Relaxed structures from a DFT study of the aqueous equilibrium [Zn(H2O)6]²⁺ + C6H5O3⁻ ⇌ [Zn(C6H5O3)(H2O)4]⁺ + 2 H2O; ligand, in any protonation state: maltolate

They can include metastable forms and fragments. Learned potentials proposed many of the starting structures.

A dissolved species (6 C, 13 H, 7 O and 1 Zn atoms, charge +1, singlet), relaxed in B3LYP-D4 in a continuum of water:
27
pbc="F F F"
Zn 0.318 1.11 1.117
C -1.82 -1.029 -2.865
C -0.751 -1.483 -1.936
O -0.259 -2.713 -2.242
C 0.704 -3.291 -1.526
C 1.258 -2.683 -0.44
C 0.797 -1.392 -0.051
O 1.26 -0.752 0.952
C -0.261 -0.777 -0.85
O -0.692 0.413 -0.498
H -2.166 -0.028 -2.583
H -2.678 -1.722 -2.841
H -1.447 -0.999 -3.902
H 0.981 -4.274 -1.909
H 2.045 -3.184 0.125
O -1.123 0.347 2.587
O 1.945 2.074 0.003
O 1.428 1.693 2.838
O -0.679 3.009 1.049
H -1.603 1.041 3.067
H -1.813 -0.183 2.157
H 1.621 2.682 -0.682
H 2.483 1.423 -0.475
H 1.941 2.509 2.727
H 0.902 1.825 3.644
H -1.549 2.966 0.619
H -0.842 3.418 1.915

A dissolved species (6 C, 11 H, 6 O and 1 Zn atoms, charge +1, singlet), relaxed in B3LYP-D4 in a continuum of water:
24
pbc="F F F"
Zn -1.271 0.344 -1.235
C 1.504 1.169 2.788
C 1.512 0.082 1.774
O 2.459 -0.866 2.004
C 2.621 -1.919 1.205
C 1.845 -2.115 0.103
C 0.829 -1.166 -0.209
O 0.053 -1.264 -1.22
C 0.673 -0.021 0.68
O -0.264 0.861 0.393
H 2.471 1.698 2.798
H 0.707 1.889 2.566
H 1.341 0.755 3.797
H 3.423 -2.578 1.537
H 2.003 -2.989 -0.53
O -0.895 0.781 -3.225
O -2.947 -0.886 -1.281
O -2.491 2.073 -1.155
H -0.899 1.722 -3.467
H -3.726 -0.562 -0.8
H -2.818 2.291 -0.267
H -2.792 -1.79 -0.958
H -0.06 0.422 -3.571
H -3.277 2.069 -1.727

A dissolved species (6 C, 15 H, 8 O and 1 Zn atoms, charge +1, singlet), relaxed in B3LYP-D4 in a continuum of water:
30
pbc="F F F"
Zn 1.914 0.225 -0.181
C -3.871 0.621 1.351
C -3.038 -0.157 0.393
O -3.737 -1.032 -0.369
C -3.131 -1.8 -1.275
C -1.788 -1.742 -1.475
C -0.975 -0.844 -0.712
O 0.286 -0.792 -0.907
C -1.662 -0.015 0.273
O -1.008 0.844 1.027
H -4.926 0.325 1.271
H -3.529 0.457 2.386
H -3.786 1.702 1.152
H -3.825 -2.451 -1.808
H -1.323 -2.384 -2.225
O 3.719 1.155 0.54
O 0.858 2.071 -0.293
O 3.003 -1.624 -0.176
O 1.301 0.018 1.86
O 2.649 0.525 -2.176
H 0.332 0.261 1.707
H 3.622 1.56 1.418
H 2.431 -2.406 -0.113
H 1.255 2.782 0.234
H 2.623 1.45 -2.468
H 0.035 1.769 0.21
H 3.565 0.236 -2.317
H 3.641 -1.711 0.551
H 4.059 1.862 -0.032
H 1.306 -0.906 2.154

A dissolved species (6 C, 9 H, 5 O and 1 Zn atoms, charge +1, singlet), relaxed in B3LYP-D4 in a continuum of water:
21
pbc="F F F"
Zn -0.259 1.454 1.482
C -0.569 -0.423 -3.05
C -0.033 -0.95 -1.768
O 0.481 -2.201 -1.867
C 1.009 -2.842 -0.827
C 1.07 -2.277 0.413
C 0.553 -0.967 0.597
O 0.571 -0.354 1.729
C -0.021 -0.289 -0.554
O -0.505 0.931 -0.385
H -1.352 -1.092 -3.444
H -0.993 0.577 -2.901
H 0.231 -0.364 -3.807
H 1.373 -3.836 -1.086
H 1.51 -2.826 1.246
O -1.888 1.971 2.549
O 0.929 2.983 2.039
H -2.632 1.344 2.538
H -1.743 2.202 3.483
H 1.751 3.095 1.53
H 0.515 3.862 2.082

A dissolved species with 12 outer waters (6 C, 37 H, 19 O and 1 Zn atoms, charge +1, singlet), relaxed in B3LYP-D4 in a continuum of water:
63
pbc="F F F"
Zn 0.163 0.266 -0.481
C -1.81 -1.104 -4.887
C -0.922 -1.839 -3.948
O -0.516 -3.058 -4.378
C 0.265 -3.845 -3.636
C 0.706 -3.471 -2.403
C 0.325 -2.199 -1.885
O 0.69 -1.759 -0.742
C -0.524 -1.368 -2.713
O -0.91 -0.198 -2.232
H -1.389 -0.113 -5.122
H -2.799 -0.934 -4.429
H -1.941 -1.67 -5.818
H 0.495 -4.789 -4.129
H 1.343 -4.139 -1.824
O -1.507 -0.152 0.844
O 1.916 0.809 -1.655
O 1.38 0.629 1.214
O -0.418 2.338 -0.583
H -1.761 0.72 1.249
H -2.271 -0.389 0.26
H 2.256 1.685 -1.416
H 2.666 0.178 -1.486
H 1.67 1.572 1.179
H 1.011 0.508 2.129
H -0.806 2.509 -1.477
H -1.119 2.501 0.095
O 3.855 -1.02 -1.148
H 3.784 -1.194 -0.179
H 4.767 -0.726 -1.288
O 0.064 2.976 3.344
H 0.285 2.052 3.592
H 0.696 3.196 2.63
O -0.794 -1.871 2.849
H -1.557 -2.305 3.258
H -1.156 -1.32 2.111
O -1.979 2.375 1.622
H -1.332 2.66 2.316
H -2.855 2.761 1.853
O -1.251 2.277 -3.174
H -1.187 1.299 -3.017
H -2.183 2.443 -3.38
O 3.209 -0.643 4.296
H 3.371 -0.954 3.374
H 3.29 -1.436 4.848
O -3.342 -0.615 -1.129
H -2.546 -0.392 -1.675
H -3.939 0.142 -1.225
O 1.637 3.325 0.973
H 2.363 3.871 0.637
H 0.985 3.239 0.243
O 0.649 0.266 3.802
H 0.085 -0.527 3.652
H 1.53 -0.078 4.089
O 3.32 -1.297 1.577
H 2.712 -0.536 1.424
H 2.695 -2.063 1.606
O -4.438 3.438 2.27
H -5.124 2.759 2.375
H -4.791 4.036 1.591
O 1.303 -3.19 1.486
H 0.593 -2.837 2.064
H 1.087 -2.796 0.608
